Relaxed structures from a DFT study of these cases:
- the Ti-O pair (Ti on Al's site and interstitial O) in Al (Fm-3m); 108-site supercell
- Ti on Al's site in Al (Fm-3m); 108-site supercell
- interstitial O in Al (Fm-3m); 108-site supercell

They can include metastable forms, forms that only their symmetry keeps from distorting, and reference structures, such as a clean host or a free molecule. Many lattices were held, and may come from another functional. Learned potentials proposed many of the starting structures, and made any amorphous part.

A supercell with Ti in place of Al and interstitial O (107 Al, 1 O and 1 Ti atoms), relaxed in r2SCAN:
109
Lattice="0 0 11.9621 11.9621 0 0 0 11.9621 0" pbc="T T T"
Al 3.956 -0.001 0.001
Al 3.99 3.987 0.001
Al 3.963 7.95 -0.001
Al 7.974 7.943 0.001
Al 0 7.977 0.001
O 6.863 10.851 1.111
Al 1.982 0.007 1.991
Al 9.979 0.01 1.975
Al 0.008 1.994 1.983
Al 3.962 2.019 1.998
Al 7.985 2.004 1.975
Al 1.985 4 1.996
Al 5.99 3.989 1.985
Al 9.969 3.996 1.983
Al 0.012 5.972 1.996
Al 3.981 5.968 1.996
Al 7.981 5.969 1.991
Al 5.972 7.928 2.002
Al 9.994 7.949 1.998
Al 1.98 7.968 1.996
Al 0.002 9.977 1.985
Al 3.941 9.96 2.002
Al 5.901 0.111 2.074
Al 8.086 9.888 2.074
Al 0 -0.001 3.985
Al 3.963 0.001 4.012
Al 7.974 -0.001 4.019
Al 1.983 2.007 3.999
Al 5.977 2.019 4.013
Al 9.967 1.993 3.981
Al 0.003 3.99 3.987
Al 3.975 4.003 4
Al 7.974 3.987 3.985
Al 1.989 5.976 3.994
Al 5.979 5.968 3.994
Al 9.981 5.97 3.999
Al 7.975 7.95 4.012
Al 0.015 7.962 4
Al 3.97 7.957 4.005
Al 1.98 9.967 3.994
Al 5.972 9.96 4.034
Al 9.994 9.964 4.013
Al 1.987 0.004 5.988
Al 5.984 0.007 5.993
Al 9.975 0.003 5.975
Al 0.002 1.994 5.976
Al 3.975 2.007 5.992
Al 7.978 2 5.975
Al 1.991 3.994 5.984
Al 5.978 4 5.99
Al 9.969 3.989 5.976
Al 0.007 5.978 5.984
Al 3.981 5.976 5.986
Al 7.979 5.974 5.988
Al 1.989 7.968 5.986
Al 5.979 7.968 5.995
Al 9.981 7.963 5.992
Al 0.012 9.966 5.99
Al 3.981 9.967 5.995
Al 7.981 9.971 5.993
Al 0.005 0.005 7.97
Al 3.99 -0.001 7.975
Al 7.98 0.006 7.958
Al 1.998 1.994 7.973
Al 5.992 1.994 7.967
Al 9.974 1.999 7.961
Al 0.006 3.994 7.969
Al 3.988 3.99 7.972
Al 7.979 3.992 7.97
Al 1.991 5.978 7.968
Al 5.978 5.972 7.963
Al 9.969 5.986 7.973
Al 0.003 7.975 7.972
Al 3.975 7.962 7.959
Al 7.974 7.977 7.975
Al 1.985 9.966 7.963
Al 5.99 9.977 7.973
Al 9.969 9.979 7.967
Al 5.977 7.949 9.943
Al 3.962 9.964 9.943
Al 2 0.003 9.962
Al 6 0.01 9.958
Al 9.987 0.019 9.95
Al 0.014 1.999 9.963
Al 3.993 1.993 9.97
Al 7.993 2.012 9.95
Al 1.998 3.989 9.968
Al 5.992 3.996 9.968
Al 9.974 4.001 9.963
Al 0.002 5.986 9.968
Al 3.975 5.97 9.955
Al 7.978 5.987 9.962
Al 1.983 7.963 9.955
Al 9.967 7.981 9.97
Al 0.008 9.979 9.968
Al 7.985 9.987 9.958
Ti 8.043 0.068 11.894
Al 9.987 2.012 11.943
Al 5.901 9.888 11.851
Al 0.017 0.006 11.956
Al 2 2 11.959
Al 6 2.004 11.952
Al 0.005 3.992 11.957
Al 7.98 4.004 11.956
Al 1.987 5.974 11.958
Al 5.984 5.969 11.955
Al 9.975 5.987 11.959
Al 1.982 9.971 11.955
Al 9.979 9.987 11.952

A supercell with Ti in place of Al and interstitial O (107 Al, 1 O and 1 Ti atoms), relaxed in r2SCAN:
109
Lattice="0 0 11.9621 11.9621 0 0 0 11.9621 0" pbc="T T T"
Al 2 1.988 0.006
Al 5.971 1.98 0.037
Al 9.941 1.966 0.02
Al 3.978 3.996 0.005
Al 7.967 4.018 0.016
Al 5.969 5.986 0.014
Al 9.963 5.987 0.006
Al 0.009 7.965 0.005
Al 3.986 7.974 0
Al 7.972 7.963 0.008
Al 1.999 9.957 0.014
Al 5.982 9.969 0.014
Al 9.955 9.958 0.037
Al 0.031 11.954 0.016
Al 3.975 11.96 0.008
Ti 7.945 11.933 0.07
Al -0.001 1.983 1.979
Al 3.979 1.99 1.992
Al 7.969 1.983 1.993
Al 1.993 3.991 1.991
Al 5.976 3.995 1.995
Al 9.957 3.987 1.979
Al 0.003 5.981 1.991
Al 3.979 5.985 2
Al 7.967 5.985 1.997
Al 1.998 7.966 2
Al 5.984 7.972 1.987
Al 9.965 7.967 1.992
Al 0.007 9.964 1.995
Al 3.984 9.972 1.987
Al 7.965 9.963 2.007
Al 1.998 11.955 1.997
Al 5.976 11.953 2.007
Al 9.957 11.956 1.993
Al 0.006 -0.001 3.976
Al 2.005 2.001 3.975
Al 5.98 1.986 3.983
Al 9.964 1.989 3.966
Al 0.016 4.003 3.969
Al 3.985 3.99 3.987
Al 7.974 3.994 3.976
Al 1.997 5.985 3.983
Al 5.977 5.981 3.991
Al 9.976 5.992 3.975
Al 0.003 7.972 3.987
Al 3.981 7.968 3.983
Al 7.97 7.963 3.98
Al 1.994 9.965 3.991
Al 5.969 9.957 3.982
Al 9.961 9.967 3.983
Al 3.976 11.957 3.98
Al 7.966 11.953 3.981
Al 0.037 2.006 5.944
Al 7.973 1.997 5.946
Al 9.981 4.024 5.944
Al 9.972 11.96 5.946
Al 2.001 0.003 5.981
Al 3.983 1.992 5.981
Al 2.011 4.002 5.967
Al 5.976 3.994 5.978
Al 0.015 5.998 5.967
Al 3.989 5.982 5.98
Al 7.978 5.988 5.981
Al 1.995 7.976 5.98
Al 5.969 7.959 5.974
Al 9.967 7.971 5.981
Al 7.967 9.947 5.963
Al 0.006 9.963 5.978
Al 3.972 9.956 5.974
Al 5.959 11.954 5.963
Al 10.082 2.107 7.86
Al 7.894 11.881 7.885
Al 0.032 0.006 7.972
Al 2.013 2.002 7.971
Al 5.96 1.99 7.977
Al 0.039 4.026 7.963
Al 3.987 3.994 7.981
Al 7.981 4.02 7.972
Al 2.007 5.995 7.971
Al 5.977 5.983 7.981
Al 9.977 6.001 7.971
Al 0.006 7.975 7.981
Al 3.978 7.965 7.972
Al 7.972 7.97 7.978
Al 9.965 9.948 7.977
Al 1.996 9.964 7.981
Al 5.965 9.952 7.977
Al 3.982 11.96 7.978
O 9.002 1.028 8.887
Al 0.027 1.984 9.972
Al 3.988 1.983 9.981
Al 2 3.993 9.966
Al 5.985 3.988 9.985
Al 9.959 4.014 9.972
Al 0.006 5.988 9.966
Al 3.979 5.986 9.973
Al 7.973 5.997 9.974
Al 1.998 7.967 9.973
Al 5.986 7.972 9.977
Al 9.958 7.975 9.981
Al 0.001 9.972 9.985
Al 3.985 9.974 9.977
Al 7.971 9.974 9.995
Al 2.009 11.96 9.974
Al 5.986 11.958 9.995
Al 7.918 2.01 10.07
Al 9.985 11.905 10.07
Al 11.959 3.985 11.96
Al 1.991 5.978 11.958

A supercell with Ti in place of Al and interstitial O (107 Al, 1 O and 1 Ti atoms), relaxed in r2SCAN:
109
Lattice="0 0 11.9621 11.9621 0 0 0 11.9621 0" pbc="T T T"
Al -0.001 0 0.005
Al 3.97 0.002 0.033
Ti 7.979 0.01 0.004
Al 1.988 1.993 0.003
Al 6.002 2.009 0.03
Al 9.962 1.992 0.012
Al 0 3.986 0.002
Al 3.988 3.993 0.005
Al 7.987 4.011 0.012
Al 1.981 5.968 0.013
Al 5.982 5.977 0.005
Al 9.965 5.983 0.001
Al 3.981 7.949 0.026
Al 7.977 7.964 0.002
Al 11.949 7.965 0.009
Al 1.965 9.964 0.026
Al 5.994 9.981 0.031
Al 9.956 9.987 0.004
Al 1.988 -0.001 1.997
Al 5.996 0.004 1.992
Al 9.957 0.005 1.982
Al 3.993 1.992 1.992
Al 7.987 1.992 1.987
Al 11.959 1.988 1.985
Al 1.993 3.989 1.996
Al 5.996 3.995 1.995
Al 9.967 3.99 1.992
Al 3.98 5.97 2.008
Al 7.976 5.983 1.99
Al 11.958 5.977 2
Al 1.981 7.958 2.01
Al 5.989 7.976 1.989
Al 9.961 7.976 1.987
Al 3.989 9.973 1.998
Al 7.979 9.987 1.981
Al 11.947 9.971 1.996
Al 3.986 0.001 3.977
Al 7.98 0 3.987
Al 11.95 0.005 3.975
Al 1.98 2.01 3.98
Al 5.989 1.991 3.978
Al 9.959 1.988 3.985
Al 3.981 3.997 3.982
Al 7.977 3.986 3.987
Al 11.96 3.993 3.985
Al 1.993 5.98 3.991
Al 5.985 5.971 3.981
Al 9.975 5.977 3.983
Al 0.001 7.972 3.988
Al 3.991 7.968 3.986
Al 7.984 7.965 3.974
Al 1.989 9.966 3.987
Al 5.991 9.978 3.972
Al 9.971 9.971 3.973
Al 1.972 0.007 5.959
Al 9.972 -0.001 5.976
Al 3.981 2.015 5.962
Al 7.978 1.993 5.976
Al 11.954 2.01 5.967
Al 1.983 3.997 5.971
Al 5.978 3.996 5.978
Al 9.97 3.989 5.981
Al 0.004 5.98 5.98
Al 3.988 5.975 5.975
Al 7.988 5.968 5.968
Al 1.992 7.969 5.979
Al 5.986 7.95 5.957
Al 9.984 7.958 5.968
Al -0.001 9.966 5.976
Al 3.988 9.964 5.956
Al 8.001 9.964 5.952
Al 5.986 11.96 5.959
Al 3.913 0.068 7.901
Al 6.077 9.89 7.891
Al 8.008 0.002 7.957
Al 11.952 0.001 7.974
Al 1.975 2.015 7.968
Al 5.993 2.011 7.977
Al 9.966 1.992 7.98
Al 3.988 3.997 7.975
Al 7.98 3.993 7.975
Al 11.957 3.997 7.969
Al 1.988 5.975 7.975
Al 5.981 5.969 7.971
Al 9.982 5.97 7.967
Al 3.985 7.942 7.972
Al 8 7.949 7.969
Al 11.96 7.968 7.979
Al 1.968 9.964 7.975
Al 9.972 9.973 7.976
O 5.003 10.952 8.99
Al 9.967 0.004 9.984
Al 6.057 0.116 10.044
Al 3.99 2.011 9.981
Al 8.004 2.009 9.989
Al 11.953 1.991 9.976
Al 1.99 3.996 9.965
Al 5.993 3.991 9.981
Al 9.97 3.995 9.984
Al 3.983 5.969 9.969
Al 7.98 5.977 9.97
Al 11.956 5.971 9.972
Al 1.97 7.95 9.974
Al 5.992 7.95 9.979
Al 9.964 7.976 9.976
Al 8.006 9.981 9.982
Al 11.947 9.978 9.978
Al 1.971 11.96 9.974
Al 3.903 9.89 10.064
